Relaxed surfaces of ZrNiAl (P-62m)

Miller indices refer to the conventional cell with roughly a = 6.9 Å, c = 3.5 Å. A slab's termination, or an adsorbate's site, needn't be the most stable one. Unless it was free, the lattice is the bulk crystal's, which may come from another functional.

A (10-11) slab (9 Al, 9 Ni and 9 Zr atoms), relaxed in RPBE with the first 17 atoms held:
27
Lattice="6.9676 0 0 3.4838 6.9842 0 0 0 23.8354" pbc="T T F"
Al 5.31 6.148 6.441
Zr 1.47 2.168 6.728
Al 2.671 4.851 7.066
Ni 7.084 4.443 7.35
Ni 6.948 0.064 7.724
Zr 4.177 0.027 7.804
Ni 3.457 2.64 8.337
Al 6.051 2.251 8.411
Zr 4.905 4.858 9.009
Al 1.742 0.885 9.288
Zr 8.389 3.897 9.568
Al 9.581 6.567 10.048
Ni 6.968 6.132 10.301
Zr 4.126 1.771 10.808
Ni 6.968 1.771 10.808
Ni 3.484 4.394 11.314
Al 6.097 3.959 11.567
Zr 4.862 6.665 12.042
Al 1.735 2.721 12.295
Zr 8.379 5.703 12.643
Al 6.017 1.412 13.211
Ni 3.429 0.975 13.332
Zr 4.137 3.621 13.751
Ni 7.013 3.607 13.88
Ni 3.65 6.29 14.249
Al 6.12 5.744 14.578
Zr 1.423 1.501 14.836

A (10-11) slab (9 Al, 9 Ni and 9 Zr atoms), relaxed in RPBE with the first 16 atoms held:
27
Lattice="6.9676 0 0 3.4838 6.9842 0 0 0 23.8354" pbc="T T F"
Zr 1.422 1.454 6.483
Al 6.134 5.708 6.744
Ni 3.661 6.25 7.096
Ni 7.018 3.571 7.455
Zr 4.152 3.589 7.581
Ni 3.443 0.944 7.992
Al 6.031 1.376 8.135
Zr 8.39 5.669 8.692
Al 1.742 2.656 9.009
Zr 4.905 6.629 9.288
Al 6.097 3.959 9.768
Ni 3.484 4.394 10.021
Zr 4.126 1.771 10.528
Ni 6.968 1.771 10.528
Ni 6.968 6.132 11.034
Al 9.581 6.567 11.288
Zr 8.351 3.883 11.765
Al 1.73 0.823 12.049
Zr 4.891 4.815 12.325
Al 6.038 2.216 12.936
Ni 3.442 2.609 12.998
Zr 7.65 6.98 13.535
Ni 6.933 0.03 13.622
Ni 7.073 4.406 13.992
Al 2.659 4.815 14.269
Zr 1.464 2.131 14.604
Al 5.298 6.109 14.893

A (10-11) slab with CH3 added as an adsorbate (9 Al, 1 C, 3 H, 9 Ni and 9 Zr atoms), relaxed in RPBE with the first 17 atoms held:
31
Lattice="6.9676 0 0 3.4838 6.9842 0 0 0 23.8354" pbc="T T F"
Al 5.31 6.148 6.441
Zr 1.47 2.168 6.728
Al 2.671 4.851 7.066
Ni 7.084 4.443 7.35
Ni 6.948 0.064 7.724
Zr 4.177 0.027 7.804
Ni 3.457 2.64 8.337
Al 6.051 2.251 8.411
Zr 4.905 4.858 9.009
Al 1.742 0.885 9.288
Zr 8.389 3.897 9.568
Al 9.581 6.567 10.048
Ni 6.968 6.132 10.301
Zr 4.126 1.771 10.808
Ni 6.968 1.771 10.808
Ni 3.484 4.394 11.314
Al 6.097 3.959 11.567
Zr 4.847 6.648 12.023
Al 1.756 2.714 12.278
Zr 8.419 5.666 12.631
Ni 3.451 0.902 13.229
Al 6.037 1.382 13.22
Zr 4.12 3.558 13.891
Ni 7.008 3.571 13.852
Ni 3.696 6.275 14.222
Al 6.135 5.732 14.517
Zr 1.627 1.61 14.867
C 3.139 2.868 16.148
H 4.011 3.498 16.419
H 2.283 3.373 16.645
H 3.345 1.905 16.674

A (10-11) slab with CH3 added as an adsorbate (9 Al, 1 C, 3 H, 9 Ni and 9 Zr atoms), relaxed in RPBE with the first 16 atoms held:
31
Lattice="6.9676 0 0 3.4838 6.9842 0 0 0 23.8354" pbc="T T F"
Zr 1.422 1.454 6.483
Al 6.134 5.708 6.744
Ni 3.661 6.25 7.096
Ni 7.018 3.571 7.455
Zr 4.152 3.589 7.581
Ni 3.443 0.944 7.992
Al 6.031 1.376 8.135
Zr 8.39 5.669 8.692
Al 1.742 2.656 9.009
Zr 4.905 6.629 9.288
Al 6.097 3.959 9.768
Ni 3.484 4.394 10.021
Zr 4.126 1.771 10.528
Ni 6.968 1.771 10.528
Ni 6.968 6.132 11.034
Al 9.581 6.567 11.288
Zr 8.371 3.878 11.815
Al 1.7 0.794 12.078
Zr 4.872 4.773 12.336
Al 6.064 2.144 12.963
Ni 3.454 2.56 12.99
Zr 7.644 6.93 13.5
Ni 10.359 6.883 13.661
Ni 6.985 4.372 13.968
Al 2.67 4.694 14.42
Zr 1.54 2.156 14.661
Al 5.285 6.114 14.879
C 2.473 3.591 16.345
H 3.099 2.695 16.557
H 8.458 3.485 16.855
H 2.97 4.41 16.887
